Relaxed structures: amorphous Si oxynitride with 64% N

A learned potential made each cell by melting and quenching, and DFT then relaxed it at 0 K.

A cell of the glass, with its volume free (N38O21Si39), relaxed in r2SCAN+rVV10:
98
Lattice="10.7672 0 0 0 10.7672 0 0 0 10.7672" pbc="T T T"
O 8.472 2.48 0.164
N 9.345 5.065 0.215
O 5.463 6.816 0.181
Si 9.422 6.814 0.548
O 7.996 10.682 0.469
N 1.401 9.161 0.568
N 2.184 1.299 0.718
Si 2.644 10.373 0.73
N 0.402 6.579 0.774
Si 5.15 3.553 0.863
O 4 4.691 0.913
N 6.715 4.404 1.017
N 1.007 3.671 1.104
Si 0.048 4.958 1.149
Si 8.563 1.27 1.242
Si 0.784 2.091 1.234
Si 4.388 6.223 1.26
O 3.046 7.061 1.253
Si 1.55 7.638 1.384
N 8.279 6.754 1.935
N 10.166 1.449 1.987
Si 6.908 5.613 2.237
N 3.249 9.8 2.189
O 5.202 2.714 2.252
N 5.365 6.199 2.662
N 7.846 1.762 2.787
O 10.435 5.511 2.861
O 5.531 0.392 2.987
N 1.244 7.888 3.07
Si 6.169 1.848 3.271
Si 4.551 9.971 3.309
Si 8.94 6.164 3.424
O 5.556 8.719 3.391
Si 2.116 9.364 3.441
Si 9.436 2.013 3.497
N 7.599 5.19 3.821
O 0.865 10.313 3.817
Si 0.531 6.56 3.972
Si 5.16 7.27 3.986
O 10.044 3.37 4.161
O 3.574 7.287 4.317
N 3.386 9.869 4.578
O 9.802 0.985 4.695
N 9.722 6.898 4.74
N 5.962 2.19 4.923
N 1.517 5.725 4.947
Si 0.225 0.061 5.207
Si 6.876 5.383 5.373
N 5.968 6.906 5.41
Si 2.56 6.813 5.491
Si 9.975 3.456 5.866
N 5.41 4.616 6.01
Si 4.949 2.975 6.107
Si 2.841 10.045 6.135
N 1.644 0.492 6.189
Si 7.181 1.96 6.226
N 8.431 2.991 6.193
N 10.112 9.755 6.204
O 3.343 2.715 6.342
O 7.669 0.404 6.445
O 0.626 2.788 6.382
Si 9.498 6.29 6.383
N 1.87 8.414 6.424
O 10.31 4.919 6.506
N 7.901 5.759 6.729
Si 5.063 6.151 6.714
Si 1.946 2.055 6.884
N 3.47 6.605 6.905
Si 0.305 8.74 7.179
Si 8.964 10.604 7.207
N 5.838 2.276 7.369
N 3.879 9.718 7.423
N 10.023 7.443 7.583
Si 3.179 8.088 7.672
O 9.959 1.001 7.89
Si 7.255 5.527 8.312
N 5.731 6.339 8.28
N 8.376 9.616 8.507
N 1.939 1.694 8.643
N 0.725 9.593 8.616
Si 0.521 0.593 8.753
Si 8.943 8.013 8.819
Si 6.134 2.522 8.993
Si 4.376 9.682 9.096
N 7.214 3.99 9.164
O 8.033 6.698 9.233
O 6.812 1.052 9.332
N 3.724 8.05 9.264
Si 5.351 7.491 9.501
N 5.964 9.185 9.585
Si 7.298 10.324 9.732
Si 3.167 1.646 10.019
N 4.724 2.648 10.13
N 3.66 10.757 10.141
O 10.687 0.339 10.297
Si 0.135 9.418 10.254
N 9.602 8.277 10.384
Si 8.015 4.024 10.715

A cell of the glass, with its volume free (N38O21Si39), relaxed in r2SCAN+rVV10:
98
Lattice="10.3733 0 0 0 10.3733 0 0 0 10.3733" pbc="T T T"
Si 0.278 7.819 0.048
Si 4.813 1.04 0.073
N 6.506 1.459 0.327
Si 5.637 8.576 0.308
N 7.234 9.217 0.323
Si 4.283 4.094 0.398
N 9.497 0.718 0.546
N 0.472 3.617 0.482
N 1.383 8.962 0.507
Si 7.207 3.038 0.577
N 4.42 9.765 0.641
N 6.129 4.373 0.662
Si 7.755 0.354 0.895
N 4.038 2.375 0.886
Si 6.723 5.928 0.954
O 9.426 7.838 1.138
N 5.553 7.188 1.327
Si 2.864 9.331 1.345
Si 0.506 10.271 1.293
N 2.101 0.517 1.674
N 3.919 5.074 1.969
Si 0.68 3.467 2.144
Si 3.09 1.812 2.177
N 7.964 3.018 2.202
O 7.793 5.798 2.175
Si 4.334 6.74 2.429
O 7.502 0.443 2.523
N 3.045 7.996 2.5
O 0.029 2.065 2.636
O 2.214 3.156 2.618
O 10.344 9.882 2.811
Si 8.497 4.527 2.851
N 10.21 4.724 2.891
N 3.927 0.925 3.431
Si 7.763 1.754 3.454
Si 0.024 0.864 3.713
Si 3.55 4.859 3.654
Si 1.981 7.568 3.916
N 2.185 5.821 4.026
N 4.667 6.206 4.099
Si 0.544 5.51 4.226
N 0.239 7.207 4.298
O 8.064 4.451 4.403
O 1.409 0.936 4.54
O 5.86 9.884 4.534
Si 2.825 0.141 4.572
Si 5.224 1.015 4.608
N 8.986 1.169 4.59
N 6.485 2.236 4.603
O 3.59 3.516 4.609
O 8.014 8.132 4.661
N 2.356 8.892 5.007
Si 9.442 7.793 5.381
Si 6.816 8.923 5.441
Si 7.063 3.74 5.471
N 0.257 4.599 5.62
Si 5.206 6.266 5.737
O 6.005 4.874 5.815
N 3.839 0.89 5.856
Si 3.349 2.724 6.022
N 10.06 9.311 5.978
Si 8.977 0.287 6.111
N 5.96 7.741 6.254
O 7.528 9.998 6.447
Si 1.329 9.04 6.46
N 1.778 2.426 6.693
O 4.812 2.886 6.684
Si 1.292 4.031 6.813
Si 9.44 4.926 6.843
N 9.248 6.649 6.81
N 8.151 3.786 6.854
O 2.861 4.501 6.891
O 1.28 7.656 7.314
N 9.48 1.342 7.366
N 4.374 6.287 7.355
Si 3.544 0.189 7.54
O 3.978 9.04 7.46
N 1.819 10.336 7.457
Si 0.832 1.348 7.651
Si 4.991 7.812 7.673
O 6.776 1.872 7.887
Si 8.266 2.501 7.99
N 0.265 4.376 8.104
Si 10.264 7.216 8.115
Si 5.289 2.472 8.16
Si 3.764 4.963 8.261
N 4.383 1.095 8.728
N 4.85 3.851 8.988
N 9.551 8.414 9.096
O 0.849 1.763 9.209
O 5.519 8.021 9.161
N 8.494 2.925 9.649
N 0.51 6.388 9.572
Si 1.07 4.782 9.663
N 2.805 4.865 9.713
O 7.57 6.591 10.079
Si 9.987 2.246 10.179
Si 8.344 8.018 10.248

A cell of the glass, with its volume free (N38O21Si39), relaxed in r2SCAN+rVV10:
98
Lattice="10.2983 0 0 0 10.2983 0 0 0 10.2983" pbc="T T T"
N 5.974 9.579 0.064
O 5.293 3.193 0.321
Si 2.285 4.215 0.283
N 8.16 7.455 0.435
Si 9.519 8.627 0.437
N 2.845 2.568 0.572
Si 2.312 8.524 0.569
Si 6.673 8.294 0.835
Si 1.658 1.317 0.98
Si 6.788 3.264 1.012
O 9.514 5.276 0.983
N 5.554 6.848 0.958
O 2.462 10.131 1.037
N 7.154 1.61 1.2
O 0.275 2.483 1.419
N 1.601 4.727 1.729
Si 0.019 4.14 1.824
N 2.235 7.518 1.908
O 7.474 9.32 2.148
N 10.066 8.451 2.158
O 6.845 4.132 2.381
Si 7.637 0.683 2.503
Si 4.935 6.853 2.531
N 9.303 0.566 2.68
Si 2.208 5.99 2.655
O 4.672 8.468 2.685
N 1.656 1.39 3.138
N 3.851 5.604 3.054
Si 10.247 1.933 3.199
Si 1.172 8.158 3.199
N 9.733 3.599 3.319
Si 9.105 9.193 3.341
O 6.25 6.573 3.429
O 4.504 1.303 3.67
Si 6.775 5.075 3.708
O 2.449 9.341 3.803
N 1.138 6.526 3.912
N 7.211 0.961 4.127
Si 3.032 1.869 4.132
Si 4.011 8.878 4.089
O 3.074 3.444 4.319
O 8.05 8.407 4.339
N 8.19 5.534 4.533
Si 4.026 4.727 4.554
N 0.269 9.16 4.625
Si 1.195 0.365 4.673
Si 5.657 0.833 4.778
Si 9.213 4.183 4.845
N 5.673 4.339 4.809
O 3.742 7.458 4.774
N 10.132 1.449 4.936
N 5.21 9.518 5.118
Si 8.476 1.392 5.337
Si 8.05 7.099 5.305
N 8.118 3.052 5.495
Si 0.571 6.256 5.537
N 2.594 0.993 5.58
O 0.202 4.683 5.739
O 3.365 5.357 5.932
Si 6.51 3.418 5.991
N 9.517 7.174 6.108
N 5.708 1.875 6.158
Si 3.174 6.966 6.209
Si 0.234 8.516 6.349
N 6.761 7.193 6.487
N 1.56 7.331 6.506
Si 5.581 8.533 6.534
O 8.111 0.464 6.668
N 4.205 7.77 7.203
Si 2.713 1.241 7.303
O 1.546 2.33 7.534
N 6.82 4.202 7.484
N 0.017 9.789 7.515
Si 5.6 1.161 7.717
N 5.392 9.784 7.74
Si 6.832 5.943 7.787
Si 8.969 0.493 8.111
N 2.614 9.998 8.113
N 4.107 1.882 8.295
N 9.224 2.317 8.35
Si 3.948 8.967 8.382
Si 7.711 3.167 8.643
O 8.271 6.054 8.601
N 6.802 1.65 8.826
Si 0.557 2.514 8.815
O 5.562 6.21 8.764
Si 1.082 9.875 8.871
O 1.051 3.938 9.508
N 0.9 1.08 9.721
N 8.656 10.044 9.691
N 3.541 8.005 9.756
Si 4.165 2.37 9.889
Si 4.496 6.56 9.937
N 0.793 8.58 9.964
Si 7.108 0.468 10.114
N 7.657 4.107 10.113
O 3.452 5.251 10.086
Si 8.34 5.76 10.234
